Relaxed structures from a DFT study of these cases:
- dichlorobis(cyclopentadienyl)hafnium adsorbed on a full inhibitor layer of aniline (bound by aniline + OH* → C6H6N* + H2O; 4.2 per nm²) on amorphous HfO2 with 6.7 OH per nm²
- the reaction [C6H6N]* + HfCp2Cl2 → Cl* + [C6H6N]Hf(C5H5)2Cl (HfCp2Cl2 = dichlorobis(cyclopentadienyl)hafnium) at a full inhibitor layer of aniline (bound by aniline + OH* → C6H6N* + H2O; 4.2 per nm²) on amorphous HfO2 with 6.7 OH per nm²
- the reaction O-H* + HfCp2Cl2 → O-Hf(C5H5)2Cl* + HCl (HfCp2Cl2 = dichlorobis(cyclopentadienyl)hafnium) at a full inhibitor layer of aniline (bound by aniline + OH* → C6H6N* + H2O; 4.2 per nm²) on amorphous HfO2 with 6.7 OH per nm²
- the reaction O-H* + HfCp2Cl2 → O-Hf(C5H5)Cl2* + CpH (HfCp2Cl2 = dichlorobis(cyclopentadienyl)hafnium) at a full inhibitor layer of aniline (bound by aniline + OH* → C6H6N* + H2O; 4.2 per nm²) on amorphous HfO2 with 6.7 OH per nm²
- dichlorobis(cyclopentadienyl)hafnium adsorbed on a full inhibitor layer of aniline (bound by aniline + OH* → C6H6N* + H2O; 4.2 per nm²), less one molecule per cell, on amorphous HfO2 with 6.7 OH per nm²
- the reaction O-H* + HfCp2Cl2 → O-Hf(C5H5)2Cl* + HCl (HfCp2Cl2 = dichlorobis(cyclopentadienyl)hafnium) at a full inhibitor layer of aniline (bound by aniline + OH* → C6H6N* + H2O; 4.2 per nm²), less one molecule per cell, on amorphous HfO2 with 6.7 OH per nm²
- the reaction [C6H6N]* + HfCp2Cl2 → Cl* + [C6H6N]Hf(C5H5)2Cl (HfCp2Cl2 = dichlorobis(cyclopentadienyl)hafnium) at a full inhibitor layer of aniline (bound by aniline + OH* → C6H6N* + H2O; 4.2 per nm²), less one molecule per cell, on amorphous HfO2 with 6.7 OH per nm²
- the reaction O-H* + HfCp2Cl2 → O-Hf(C5H5)Cl2* + CpH (HfCp2Cl2 = dichlorobis(cyclopentadienyl)hafnium) at a full inhibitor layer of aniline (bound by aniline + OH* → C6H6N* + H2O; 4.2 per nm²), less one molecule per cell, on amorphous HfO2 with 6.7 OH per nm²

They can include metastable forms and reference structures, such as a clean host or a free molecule. Learned potentials proposed many of the starting structures, and made any amorphous part.

A slab (C40Cl2H49Hf29N5O58), relaxed in r2SCAN+rVV10 with the first 49 atoms held:
183
Lattice="11.0452 0 0 -0.3012 10.8186 0 0 0 35" pbc="T T F"
H 3.936 6.808 6
O 4.147 7.473 6.655
H 0.503 1.544 7.021
H 2.618 3.776 7.005
O 1.034 0.885 7.479
O 1.971 3.436 7.627
H 6.892 8.544 7.691
O 1.544 9.102 7.869
O 9.528 8.735 8.066
Hf 3.057 7.979 8.209
H 4.377 10.627 8.22
O 2.018 6.307 8.3
O 4.565 9.685 8.311
O 6.901 8.257 8.61
Hf -0.088 9.996 8.559
O 10.165 4.413 8.75
Hf 2.333 1.742 8.914
O 4.261 1.958 8.916
Hf 1.026 4.792 8.981
H 6.879 6.044 8.958
O 9.872 0.572 9.287
O 6.962 5.309 9.578
O 7.571 2.533 9.751
Hf 8.725 8.243 9.782
O 1.72 0.124 9.932
Hf 5.617 9.168 10.042
O 1.548 3.061 10.13
Hf 8.717 4.309 10.109
O 3.958 7.954 10.117
Hf 5.618 2.347 10.356
O 9.403 6.454 10.389
O 10.53 9.066 10.431
O 5.564 0.263 10.567
Hf 8.797 1.012 10.78
O 7.66 9.826 10.836
O 0.983 5.385 10.872
O 5.046 4.194 10.951
O 6.887 7.56 10.973
O 9.74 2.813 11.216
Hf 6.206 5.764 11.69
O 1.466 8.172 11.661
Hf 0.733 10.249 11.7
Hf -0.152 6.857 11.828
Hf 0.517 3.438 11.92
O 7.726 4.499 11.956
O 4.279 2.079 12.061
O 6.846 1.814 12.203
Hf 3.387 7.977 12.179
O 5.192 9.052 12.168
O 9.963 0.188 12.263
O 1.003 1.494 12.351
O 4.177 6.126 12.351
Hf 5.155 0.295 12.648
O 10.277 5.036 12.582
O 2.789 10.182 12.555
Hf 4.044 3.954 12.814
O 9.399 8.108 12.79
Hf 7.378 8.697 12.755
O 2.072 4.04 13.159
O 6.745 6.892 13.474
O 6.698 10.462 13.51
Hf 7.474 3.155 13.568
O 5.804 4.341 13.61
O 0.434 9.918 13.724
O 0.368 6.869 13.909
Hf 10.775 1.072 13.987
O -0.054 3.153 14.19
O 8.848 1.755 14.3
O 2.997 8.099 14.265
O 4.453 0.033 14.563
Hf 10.229 5.146 14.562
Hf 10.143 8.616 14.749
O 3.868 2.825 14.808
O 8.282 4.704 14.817
Hf 2.223 10.07 14.776
O 6.486 1.905 14.942
O 7.934 8.755 14.871
H 5.678 4.981 15.003
O 1.575 1.233 15.084
Hf 1.872 3.342 15.103
Hf 7.899 0.156 15.174
O 3.226 5.254 15.222
Hf 7.47 6.666 15.372
Hf 1.884 6.8 15.376
O 9.617 10.542 15.38
O 9.481 6.826 15.6
O 0.751 5.018 15.79
O 0.942 8.633 15.841
Hf 4.851 1.49 15.911
O 5.803 5.403 15.924
H 7.512 3.488 16.59
O 6.519 0.157 16.715
N 3.105 10.674 16.855
Hf 4.156 4.847 17.023
H 3.876 10.043 17.088
H 0.821 0.471 17.231
O 2.548 3.453 17.155
N 6.858 7.48 17.221
N 2.735 6.677 17.433
H 5.904 7.248 17.475
H 3.488 7.366 17.511
H 9.408 8.207 17.543
H 6.298 10.435 17.521
N 5.141 2.873 17.689
C 7.562 3.303 17.652
H 2.23 2.855 17.845
H 9.66 3.725 17.752
C 2.799 0.289 18.053
C 1.446 0.646 18.097
H 0.475 5.391 18.05
C 7.342 8.4 18.119
C 8.703 8.749 18.163
C 8.773 3.447 18.317
H 4.47 2.573 18.399
C 6.402 2.965 18.354
C 1.875 6.946 18.529
N 5.082 5.636 18.75
H 6.081 5.813 18.695
C 0.715 6.193 18.738
C 6.484 9.033 19.05
H 5.44 8.724 19.082
C 9.17 9.693 19.062
H 10.231 9.902 19.082
H 4.616 0.191 19.212
C 3.563 0.465 19.22
C 0.902 1.217 19.245
H 10.897 1.488 19.246
H 3.059 8.582 19.254
C 2.166 7.986 19.413
H 2.734 4.654 19.579
C 6.493 2.753 19.732
C 8.853 3.256 19.694
C -0.117 6.477 19.813
H 10.024 5.894 19.949
C 6.962 9.988 19.941
C 8.309 10.336 19.947
C 4.71 5.398 20.06
H 9.794 3.39 20.215
H 5.602 2.513 20.303
C 3.012 1.022 20.366
C 1.676 1.417 20.382
C 7.705 2.903 20.392
C 3.453 4.849 20.369
C 1.329 8.267 20.481
H 8.977 0.266 20.637
H 6.283 10.471 20.636
C 0.183 7.51 20.694
H 6.57 6.06 20.914
C 5.59 5.645 21.131
H 1.572 9.099 21.133
H 3.644 1.166 21.235
H 1.246 1.866 21.27
H 7.737 2.753 21.465
H 10.561 7.74 21.516
H 4.29 9.11 21.504
C 3.089 4.585 21.682
H 2.098 4.19 21.883
C 5.231 5.35 22.434
C 4.507 8.781 22.51
C 3.975 4.824 22.727
H 6.7 9.135 22.694
Cl 5.826 1.125 22.916
H 1.578 10.575 22.908
C 5.782 8.779 23.135
H 3.102 2.129 23.233
H 5.935 5.543 23.234
H 2.523 8.101 23.234
C 3.573 8.259 23.425
C 2.288 0.14 23.83
H 3.692 4.614 23.751
C 2.906 1.399 24.004
C 5.628 8.27 24.435
Hf 4.35 10.435 24.387
C 4.255 7.974 24.634
C 1.968 10.307 25.094
H 6.405 8.178 25.176
H 1.548 9.335 25.302
C 3.3 1.513 25.353
H 3.817 7.571 25.535
H 3.854 2.332 25.785
C 2.893 0.337 26.029
Cl 5.722 10.745 26.327
H 3.071 0.115 27.069

A slab (C40Cl2H49Hf29N5O58), relaxed in r2SCAN+rVV10 with the first 49 atoms held:
183
Lattice="11.0452 0 0 -0.3012 10.8186 0 0 0 35" pbc="T T F"
H 3.936 6.808 6
O 4.147 7.473 6.655
H 0.503 1.544 7.021
H 2.618 3.776 7.005
O 1.034 0.885 7.479
O 1.971 3.436 7.627
H 6.892 8.544 7.691
O 1.544 9.102 7.869
O 9.528 8.735 8.066
Hf 3.057 7.979 8.209
H 4.377 10.627 8.22
O 2.018 6.307 8.3
O 4.565 9.685 8.311
O 6.901 8.257 8.61
Hf -0.088 9.996 8.559
O 10.165 4.413 8.75
Hf 2.333 1.742 8.914
O 4.261 1.958 8.916
Hf 1.026 4.792 8.981
H 6.879 6.044 8.958
O 9.872 0.572 9.287
O 6.962 5.309 9.578
O 7.571 2.533 9.751
Hf 8.725 8.243 9.782
O 1.72 0.124 9.932
Hf 5.617 9.168 10.042
O 1.548 3.061 10.13
Hf 8.717 4.309 10.109
O 3.958 7.954 10.117
Hf 5.618 2.347 10.356
O 9.403 6.454 10.389
O 10.53 9.066 10.431
O 5.564 0.263 10.567
Hf 8.797 1.012 10.78
O 7.66 9.826 10.836
O 0.983 5.385 10.872
O 5.046 4.194 10.951
O 6.887 7.56 10.973
O 9.74 2.813 11.216
Hf 6.206 5.764 11.69
O 1.466 8.172 11.661
Hf 0.733 10.249 11.7
Hf -0.152 6.857 11.828
Hf 0.517 3.438 11.92
O 7.726 4.499 11.956
O 4.279 2.079 12.061
O 6.846 1.814 12.203
Hf 3.387 7.977 12.179
O 5.192 9.052 12.168
O 9.963 0.188 12.263
O 1.004 1.493 12.352
O 4.178 6.126 12.351
Hf 5.155 0.294 12.646
O 10.276 5.036 12.581
O 2.789 10.181 12.554
Hf 4.045 3.955 12.814
O 9.399 8.108 12.789
Hf 7.378 8.698 12.754
O 2.073 4.038 13.156
O 6.746 6.893 13.474
O 6.698 10.462 13.508
Hf 7.474 3.155 13.569
O 5.804 4.34 13.614
O 0.434 9.919 13.725
O 0.368 6.871 13.909
Hf 10.775 1.072 13.987
O -0.055 3.153 14.188
O 8.849 1.756 14.3
O 2.996 8.098 14.266
O 4.453 0.029 14.56
Hf 10.228 5.146 14.56
Hf 10.144 8.616 14.749
O 3.868 2.822 14.808
O 8.281 4.703 14.82
Hf 2.222 10.07 14.779
O 6.488 1.902 14.945
O 7.935 8.756 14.869
H 5.679 4.984 15.005
O 1.573 1.233 15.09
Hf 1.871 3.342 15.101
Hf 7.901 0.156 15.172
O 3.223 5.252 15.218
Hf 7.471 6.669 15.372
Hf 1.883 6.802 15.382
O 9.617 10.542 15.379
O 9.481 6.826 15.6
O 0.751 5.018 15.784
O 0.942 8.634 15.843
Hf 4.85 1.484 15.908
O 5.801 5.409 15.925
H 7.488 3.512 16.596
O 6.527 0.153 16.719
N 3.121 10.67 16.854
Hf 4.15 4.848 17.016
H 3.888 10.026 17.062
O 2.538 3.456 17.156
N 6.868 7.489 17.221
H 0.86 0.521 17.285
N 2.74 6.67 17.436
H 5.909 7.271 17.466
H 3.487 7.364 17.524
H 9.426 8.211 17.536
H 6.309 10.425 17.521
N 5.124 2.868 17.684
C 7.542 3.298 17.652
H 2.236 2.822 17.823
H 9.646 3.689 17.75
H 0.447 5.416 17.988
C 2.843 0.265 18.074
C 1.499 0.653 18.149
C 7.364 8.395 18.131
C 8.726 8.737 18.176
C 6.382 2.951 18.349
C 8.759 3.406 18.312
H 4.452 2.559 18.389
C 1.886 6.906 18.551
H 6.063 5.85 18.693
C 0.706 6.175 18.716
N 5.077 5.616 18.755
H 5.469 8.707 19.114
C 6.515 9.007 19.082
C 9.205 9.645 19.106
H 10.269 9.846 19.129
H 4.673 0.085 19.196
C 3.629 0.385 19.233
C 0.984 1.184 19.33
H 10.982 1.466 19.363
H 3.124 8.455 19.376
C 2.206 7.887 19.491
C 6.475 2.71 19.722
C 8.847 3.165 19.679
H 2.899 4.368 19.655
C -0.126 6.434 19.798
H 9.994 5.875 19.895
C 7.009 9.919 20.01
C 8.357 10.257 20.024
C 4.674 5.534 20.072
H 9.793 3.24 20.201
H 5.577 2.469 20.283
C 3.102 0.899 20.41
C 7.696 2.812 20.372
C 3.504 4.839 20.428
C 1.776 1.319 20.465
C 1.377 8.132 20.575
H 9.045 0.145 20.748
C 0.202 7.406 20.735
H 6.328 10.362 20.73
H 6.32 6.675 20.864
C 5.417 6.124 21.112
H 3.731 0.98 21.29
H 1.649 8.9 21.29
H 1.358 1.717 21.38
H 7.757 2.611 21.434
H 10.589 7.604 21.573
C 3.087 4.755 21.746
H 2.179 4.209 21.981
H 10.653 4.517 21.969
H 8.03 5.092 22.053
C 4.99 6.039 22.429
C 10.127 4.947 22.804
C 3.824 5.355 22.763
C 8.742 5.235 22.852
Cl 10.184 1.84 23.007
H 7.299 1.164 23.118
H 6.177 3.612 23.247
H 5.571 6.527 23.204
H 3.498 5.29 23.794
C 7.208 1.78 23.999
C 10.693 5.274 24.049
C 6.641 3.07 24.059
C 8.465 5.785 24.132
H 0.675 5.123 24.341
Hf 9.077 3.396 24.489
H 7.504 6.13 24.476
C 9.664 5.797 24.874
C 7.7 1.448 25.283
C 6.766 3.53 25.4
H 8.238 0.55 25.543
H 6.403 4.47 25.785
H 9.779 6.121 25.897
C 7.405 2.521 26.151
Cl 10.484 3.073 26.401
H 7.671 2.58 27.194

A slab (C40Cl2H49Hf29N5O58), relaxed in r2SCAN+rVV10 with the first 49 atoms held:
183
Lattice="11.0452 0 0 -0.3012 10.8186 0 0 0 35" pbc="T T F"
H 3.936 6.808 6
O 4.147 7.473 6.655
H 0.503 1.544 7.021
H 2.618 3.776 7.005
O 1.034 0.885 7.479
O 1.971 3.436 7.627
H 6.892 8.544 7.691
O 1.544 9.102 7.869
O 9.528 8.735 8.066
Hf 3.057 7.979 8.209
H 4.377 10.627 8.22
O 2.018 6.307 8.3
O 4.565 9.685 8.311
O 6.901 8.257 8.61
Hf -0.088 9.996 8.559
O 10.165 4.413 8.75
Hf 2.333 1.742 8.914
O 4.261 1.958 8.916
Hf 1.026 4.792 8.981
H 6.879 6.044 8.958
O 9.872 0.572 9.287
O 6.962 5.309 9.578
O 7.571 2.533 9.751
Hf 8.725 8.243 9.782
O 1.72 0.124 9.932
Hf 5.617 9.168 10.042
O 1.548 3.061 10.13
Hf 8.717 4.309 10.109
O 3.958 7.954 10.117
Hf 5.618 2.347 10.356
O 9.403 6.454 10.389
O 10.53 9.066 10.431
O 5.564 0.263 10.567
Hf 8.797 1.012 10.78
O 7.66 9.826 10.836
O 0.983 5.385 10.872
O 5.046 4.194 10.951
O 6.887 7.56 10.973
O 9.74 2.813 11.216
Hf 6.206 5.764 11.69
O 1.466 8.172 11.661
Hf 0.733 10.249 11.7
Hf -0.152 6.857 11.828
Hf 0.517 3.438 11.92
O 7.726 4.499 11.956
O 4.279 2.079 12.061
O 6.846 1.814 12.203
Hf 3.387 7.977 12.179
O 5.192 9.052 12.168
O 9.961 0.186 12.264
O 0.999 1.493 12.345
O 4.176 6.126 12.349
Hf 5.158 0.295 12.645
O 10.275 5.035 12.581
O 2.79 10.181 12.554
Hf 4.044 3.954 12.813
O 9.4 8.107 12.786
Hf 7.381 8.701 12.752
O 2.073 4.038 13.162
O 6.745 6.896 13.473
O 6.698 10.465 13.508
Hf 7.469 3.156 13.576
O 5.801 4.344 13.612
O 0.432 9.918 13.723
O 0.37 6.866 13.908
Hf 10.776 1.073 13.985
O -0.053 3.153 14.193
O 8.848 1.756 14.294
O 2.995 8.096 14.265
O 4.461 0.032 14.561
Hf 10.227 5.142 14.561
Hf 10.144 8.617 14.748
O 3.87 2.821 14.816
O 8.277 4.701 14.827
Hf 2.229 10.068 14.766
O 7.94 8.762 14.859
O 6.492 1.907 14.961
H 5.654 5.014 15.003
O 1.585 1.237 15.062
Hf 1.874 3.344 15.109
Hf 7.9 0.158 15.172
O 3.225 5.252 15.231
Hf 7.469 6.671 15.366
Hf 1.878 6.799 15.382
O 9.618 10.546 15.384
O 9.478 6.824 15.587
O 0.746 5.023 15.793
O 0.937 8.629 15.841
Hf 4.847 1.485 15.915
O 5.787 5.437 15.919
O 6.527 0.138 16.725
H 7.476 3.64 16.716
N 3.072 10.673 16.837
Hf 4.153 4.862 17.039
H 0.724 0.284 17.081
H 3.827 10.046 17.125
O 2.539 3.473 17.165
N 6.895 7.517 17.214
N 2.734 6.679 17.446
H 5.906 7.429 17.416
H 3.453 7.401 17.529
H 6.34 10.435 17.539
H 9.508 7.968 17.562
N 5.103 2.873 17.699
C 7.516 3.323 17.748
C 1.305 0.569 17.946
H 2.184 2.925 17.877
H 9.608 3.74 17.934
C 2.678 0.303 17.984
H 0.598 5.223 18.081
C 7.469 8.353 18.149
C 8.861 8.543 18.213
H 4.406 2.556 18.378
C 6.352 2.888 18.387
C 8.717 3.381 18.444
H 6.089 5.974 18.576
C 1.915 6.835 18.597
N 5.133 5.664 18.733
C 0.823 5.988 18.813
C 0.675 1.185 19.022
H 10.655 1.372 18.963
H 5.605 8.833 19.132
C 6.678 9.026 19.107
H 4.43 0.348 19.234
C 3.37 0.589 19.171
C 9.423 9.372 19.169
H 10.501 9.468 19.2
H 3.022 8.509 19.365
C 2.185 7.837 19.534
C 6.429 2.489 19.724
C 8.784 2.996 19.78
H 2.923 4.599 19.805
C 0.038 6.137 19.95
C 4.956 5.307 20.051
H 10.23 5.484 20.092
C 7.256 9.856 20.061
C 8.632 10.047 20.094
C 2.732 1.193 20.247
C 1.382 1.52 20.171
H 5.529 2.183 20.246
H 9.72 3.055 20.324
C 7.635 2.54 20.409
C 3.763 4.7 20.488
H 6.906 5.957 20.689
C 1.393 7.983 20.665
H 6.622 10.348 20.788
H 9.081 10.693 20.838
C 0.319 7.127 20.884
H 0.889 1.986 21.015
C 5.982 5.48 21.002
H 3.284 1.413 21.152
H 3.555 9.935 21.258
H 1.599 8.782 21.37
H 7.663 2.24 21.451
C 3.629 4.24 21.792
H 10.734 7.253 21.755
H 4.646 7.593 21.955
C 4.335 9.794 21.986
H 2.699 3.773 22.097
C 5.841 5.011 22.296
C 4.89 8.559 22.369
H 5.006 1.053 22.736
C 4.67 4.374 22.706
C 5.247 0 22.76
H 6.665 5.131 22.994
H 2.631 6.714 22.986
C 5.837 8.811 23.397
Cl 2.086 0.02 23.593
C 5.885 10.207 23.614
H 4.562 4.004 23.718
H 6.438 8.069 23.9
C 2.645 7.133 23.981
H 0.69 8.179 24.115
Hf 3.588 9.408 24.325
H 6.487 10.71 24.353
C 1.612 7.881 24.586
H 4.62 6.47 24.77
C 3.696 7.003 24.93
C 2.025 8.236 25.889
C 3.308 7.677 26.106
Cl 4.257 10.695 26.232
H 1.478 8.853 26.585
H 3.901 7.79 26.999

A slab (C40Cl2H49Hf29N5O58), relaxed in r2SCAN+rVV10 with the first 49 atoms held:
183
Lattice="11.0452 0 0 -0.3012 10.8186 0 0 0 35" pbc="T T F"
H 3.936 6.808 6
O 4.147 7.473 6.655
H 0.503 1.544 7.021
H 2.618 3.776 7.005
O 1.034 0.885 7.479
O 1.971 3.436 7.627
H 6.892 8.544 7.691
O 1.544 9.102 7.869
O 9.528 8.735 8.066
Hf 3.057 7.979 8.209
H 4.377 10.627 8.22
O 2.018 6.307 8.3
O 4.565 9.685 8.311
O 6.901 8.257 8.61
Hf -0.088 9.996 8.559
O 10.165 4.413 8.75
Hf 2.333 1.742 8.914
O 4.261 1.958 8.916
Hf 1.026 4.792 8.981
H 6.879 6.044 8.958
O 9.872 0.572 9.287
O 6.962 5.309 9.578
O 7.571 2.533 9.751
Hf 8.725 8.243 9.782
O 1.72 0.124 9.932
Hf 5.617 9.168 10.042
O 1.548 3.061 10.13
Hf 8.717 4.309 10.109
O 3.958 7.954 10.117
Hf 5.618 2.347 10.356
O 9.403 6.454 10.389
O 10.53 9.066 10.431
O 5.564 0.263 10.567
Hf 8.797 1.012 10.78
O 7.66 9.826 10.836
O 0.983 5.385 10.872
O 5.046 4.194 10.951
O 6.887 7.56 10.973
O 9.74 2.813 11.216
Hf 6.206 5.764 11.69
O 1.466 8.172 11.661
Hf 0.733 10.249 11.7
Hf -0.152 6.857 11.828
Hf 0.517 3.438 11.92
O 7.726 4.499 11.956
O 4.279 2.079 12.061
O 6.846 1.814 12.203
Hf 3.387 7.977 12.179
O 5.192 9.052 12.168
O 9.976 0.187 12.257
O 1.01 1.499 12.361
O 4.175 6.127 12.352
O 2.782 10.172 12.548
Hf 5.163 0.298 12.643
O 10.291 5.036 12.606
Hf 7.386 8.698 12.746
Hf 4.041 3.947 12.804
O 9.41 8.11 12.794
O 2.072 4.04 13.16
O 6.754 6.903 13.469
O 6.715 10.466 13.488
Hf 7.467 3.166 13.589
O 5.794 4.361 13.617
O 0.439 9.92 13.729
O 0.384 6.858 13.919
Hf 10.777 1.077 13.992
O -0.034 3.155 14.213
O 8.854 1.775 14.257
O 3.012 8.094 14.269
O 4.418 0.084 14.529
Hf 10.24 5.134 14.594
O 3.884 2.806 14.734
Hf 10.153 8.621 14.749
O 8.275 4.748 14.767
Hf 2.221 10.093 14.773
H 5.682 5.07 14.904
O 7.942 8.759 14.868
O 6.505 1.884 14.993
O 1.577 1.227 15.105
Hf 1.893 3.341 15.098
Hf 7.891 0.181 15.153
O 3.22 5.199 15.232
Hf 7.489 6.718 15.373
Hf 1.901 6.817 15.374
O 9.614 10.546 15.369
O 9.505 6.837 15.615
O 0.792 5.009 15.829
O 5.777 5.529 15.834
O 0.951 8.623 15.848
Hf 4.81 1.516 15.917
O 6.055 10.666 16.506
N 3.125 10.686 16.844
H 6.023 9.769 16.871
Hf 4.233 4.88 16.958
H 3.908 10.055 17.012
O 2.84 3.275 17.1
N 6.857 7.553 17.242
N 2.966 6.788 17.345
H 3.653 7.546 17.329
H 0.911 0.522 17.514
N 5.566 3.025 17.497
H 9.457 8.225 17.514
H 5.995 7.176 17.623
C 6.992 3.102 17.738
C 9.816 3.186 17.845
C 7.681 4.313 17.789
C 9.073 4.357 17.835
H 7.142 5.247 17.822
C 7.752 1.937 17.925
C 9.141 1.97 17.94
H 2.472 2.851 17.89
H 10.9 3.22 17.859
H 9.566 5.324 17.865
C 2.966 0.327 18.098
H 7.253 0.991 18.079
H 9.682 1.039 18.061
H 0.947 5.256 18.137
C 7.425 8.361 18.224
C 8.79 8.689 18.232
C 1.631 0.694 18.308
H 5.123 2.712 18.366
C 2.186 6.967 18.52
C 1.145 6.081 18.811
H 4.915 0.203 19.021
C 3.879 0.513 19.154
Cl 4.864 5.478 19.249
H 3.246 8.709 19.189
C 9.324 9.506 19.22
H 10.39 9.704 19.21
H 5.584 8.592 19.318
C 6.631 8.881 19.266
C 2.429 8.026 19.394
C 1.241 1.259 19.522
H 0.201 1.527 19.674
C 0.347 6.283 19.931
H 10.568 5.607 20.13
C 7.17 9.703 20.243
C 8.522 10.035 20.225
H 8.739 3.395 20.327
C 3.479 1.076 20.358
C 2.158 1.468 20.549
H 6.157 2.756 20.514
C 1.633 8.221 20.513
C 0.58 7.354 20.785
H 6.532 10.081 21.035
H 8.938 10.68 20.989
H 4.204 1.215 21.152
C 8.271 2.908 21.167
H 1.836 9.062 21.167
C 6.913 2.556 21.258
Cl 8.013 6.043 21.366
H 1.852 1.924 21.483
H 2.866 5.469 21.553
H -0.064 7.514 21.641
H 5.138 5.281 21.71
C 8.899 2.573 22.391
H 0.67 4.761 22.369
C 2.801 4.785 22.394
C 6.691 1.986 22.537
H 9.941 2.726 22.632
N 5.223 4.733 22.564
H 5.744 1.639 22.925
C 1.561 4.381 22.86
Hf 7.249 4.404 22.937
C 3.991 4.327 23.003
C 7.921 1.984 23.231
C 1.449 3.503 23.937
C 3.858 3.44 24.091
H 8.082 1.609 24.23
H 9.628 6.105 24.164
H 7.228 7.305 24.173
H 0.479 3.192 24.304
C 2.61 3.038 24.544
H 4.752 3.071 24.582
C 8.711 5.686 24.55
C 7.444 6.324 24.566
C 8.554 4.394 25.087
C 6.509 5.429 25.121
H 9.336 3.662 25.212
H 5.451 5.603 25.235
H 2.547 2.355 25.384
C 7.184 4.222 25.421
H 6.746 3.34 25.863

A slab (C24ClH33Hf28N4O58), relaxed in r2SCAN+rVV10 with the first 49 atoms held:
148
Lattice="11.0452 0 0 -0.3012 10.8186 0 0 0 35" pbc="T T F"
H 3.936 6.808 6
O 4.147 7.473 6.655
H 0.503 1.544 7.021
H 2.618 3.776 7.005
O 1.034 0.885 7.479
O 1.971 3.436 7.627
H 6.892 8.544 7.691
O 1.544 9.102 7.869
O 9.528 8.735 8.066
Hf 3.057 7.979 8.209
H 4.377 10.627 8.22
O 2.018 6.307 8.3
O 4.565 9.685 8.311
O 6.901 8.257 8.61
Hf -0.088 9.996 8.559
O 10.165 4.413 8.75
Hf 2.333 1.742 8.914
O 4.261 1.958 8.916
Hf 1.026 4.792 8.981
H 6.879 6.044 8.958
O 9.872 0.572 9.287
O 6.962 5.309 9.578
O 7.571 2.533 9.751
Hf 8.725 8.243 9.782
O 1.72 0.124 9.932
Hf 5.617 9.168 10.042
O 1.548 3.061 10.13
Hf 8.717 4.309 10.109
O 3.958 7.954 10.117
Hf 5.618 2.347 10.356
O 9.403 6.454 10.389
O 10.53 9.066 10.431
O 5.564 0.263 10.567
Hf 8.797 1.012 10.78
O 7.66 9.826 10.836
O 0.983 5.385 10.872
O 5.046 4.194 10.951
O 6.887 7.56 10.973
O 9.74 2.813 11.216
Hf 6.206 5.764 11.69
O 1.466 8.172 11.661
Hf 0.733 10.249 11.7
Hf -0.152 6.857 11.828
Hf 0.517 3.438 11.92
O 7.726 4.499 11.956
O 4.279 2.079 12.061
O 6.846 1.814 12.203
Hf 3.387 7.977 12.179
O 5.192 9.052 12.168
O 9.975 0.188 12.258
O 1.011 1.498 12.362
O 4.173 6.127 12.353
Hf 5.163 0.299 12.643
O 10.289 5.035 12.602
O 2.784 10.173 12.554
Hf 7.385 8.698 12.746
Hf 4.04 3.948 12.803
O 9.409 8.109 12.792
O 2.07 4.045 13.162
O 6.75 6.902 13.465
O 6.712 10.466 13.492
Hf 7.464 3.167 13.59
O 5.792 4.361 13.616
O 0.439 9.921 13.728
O 0.384 6.855 13.917
Hf 10.777 1.077 13.993
O -0.036 3.153 14.209
O 8.853 1.774 14.265
O 3.011 8.095 14.271
O 4.428 0.088 14.534
Hf 10.239 5.132 14.59
O 3.882 2.81 14.734
Hf 10.153 8.621 14.749
O 8.274 4.745 14.771
Hf 2.226 10.091 14.769
H 5.657 5.085 14.917
O 7.942 8.755 14.866
O 6.506 1.891 14.998
O 1.578 1.227 15.107
Hf 1.891 3.343 15.099
Hf 7.892 0.176 15.154
O 3.215 5.202 15.245
Hf 7.491 6.709 15.366
Hf 1.897 6.813 15.374
O 9.612 10.545 15.373
O 9.506 6.833 15.607
O 0.782 5.003 15.832
O 5.759 5.543 15.84
O 0.948 8.624 15.846
Hf 4.812 1.529 15.918
O 6.084 10.714 16.546
N 3.139 10.672 16.835
Hf 4.224 4.888 16.983
H 3.936 10.05 16.975
O 2.827 3.276 17.104
H 6.113 9.913 17.088
N 6.907 7.518 17.253
N 2.912 6.777 17.363
H 3.59 7.543 17.362
H 0.931 0.52 17.518
N 5.525 3.03 17.528
H 9.519 8.126 17.506
H 6.021 7.185 17.62
H 7.14 5.229 17.715
C 6.942 3.093 17.812
C 7.659 4.287 17.781
H 9.56 5.265 17.844
H 2.453 2.848 17.888
C 9.046 4.31 17.879
C 9.76 3.13 18.026
C 2.986 0.28 18.098
C 7.666 1.932 18.122
H 10.843 3.143 18.075
H 0.913 5.212 18.146
C 9.054 1.941 18.191
C 7.495 8.308 18.229
C 8.872 8.596 18.237
C 1.654 0.657 18.316
H 7.143 1.006 18.305
H 9.568 1.009 18.391
H 5.063 2.706 18.383
C 2.144 6.921 18.551
C 1.124 6.014 18.844
H 4.931 0.112 19.016
C 3.899 0.424 19.16
Cl 4.884 5.532 19.241
H 3.198 8.66 19.236
C 9.437 9.367 19.241
H 10.509 9.53 19.229
H 5.664 8.587 19.332
C 6.72 8.843 19.28
C 2.398 7.959 19.447
C 1.271 1.182 19.548
H 0.236 1.458 19.71
C 0.375 6.155 20.006
H 10.624 5.448 20.212
C 7.294 9.62 20.276
C 8.658 9.895 20.265
C 3.506 0.949 20.382
C 2.188 1.346 20.581
C 1.648 8.097 20.604
C 0.628 7.196 20.891
H 9.106 10.495 21.048
H 6.669 10 21.078
H 4.235 1.055 21.177
H 1.862 8.917 21.28
H 1.877 1.766 21.529
H 0.032 7.308 21.788

A molecule (C16ClH16HfN), relaxed in r2SCAN+rVV10:
35
C16ClH16HfN
N 0.008 0.366 -1.301
C -1.232 -0.167 -1.553
C -1.955 -0.833 -0.546
C -3.212 -1.366 -0.798
C -3.793 -1.259 -2.056
C -3.087 -0.606 -3.064
C -1.834 -0.07 -2.823
H 0.414 0.775 -2.136
H -1.518 -0.934 0.441
H -3.741 -1.873 0
H -4.772 -1.677 -2.249
H -3.521 -0.512 -4.053
H -1.3 0.438 -3.62
Hf 1.302 0.572 0.324
C 0.914 1.42 2.669
C 1.358 2.526 1.92
C 0.367 2.826 0.951
C -0.691 1.91 1.109
C -0.348 1.021 2.154
H 1.436 0.957 3.491
H 2.299 3.041 2.038
H 0.433 3.596 0.199
H -1.58 1.85 0.501
H -0.959 0.214 2.526
C 2.623 -1.035 1.747
C 1.36 -1.636 1.498
C 1.286 -1.937 0.12
C 2.486 -1.506 -0.486
C 3.315 -0.961 0.521
H 2.997 -0.709 2.704
H 0.603 -1.85 2.237
H 0.439 -2.371 -0.39
H 2.714 -1.547 -1.539
H 4.289 -0.525 0.369
Cl 2.9 1.866 -0.905
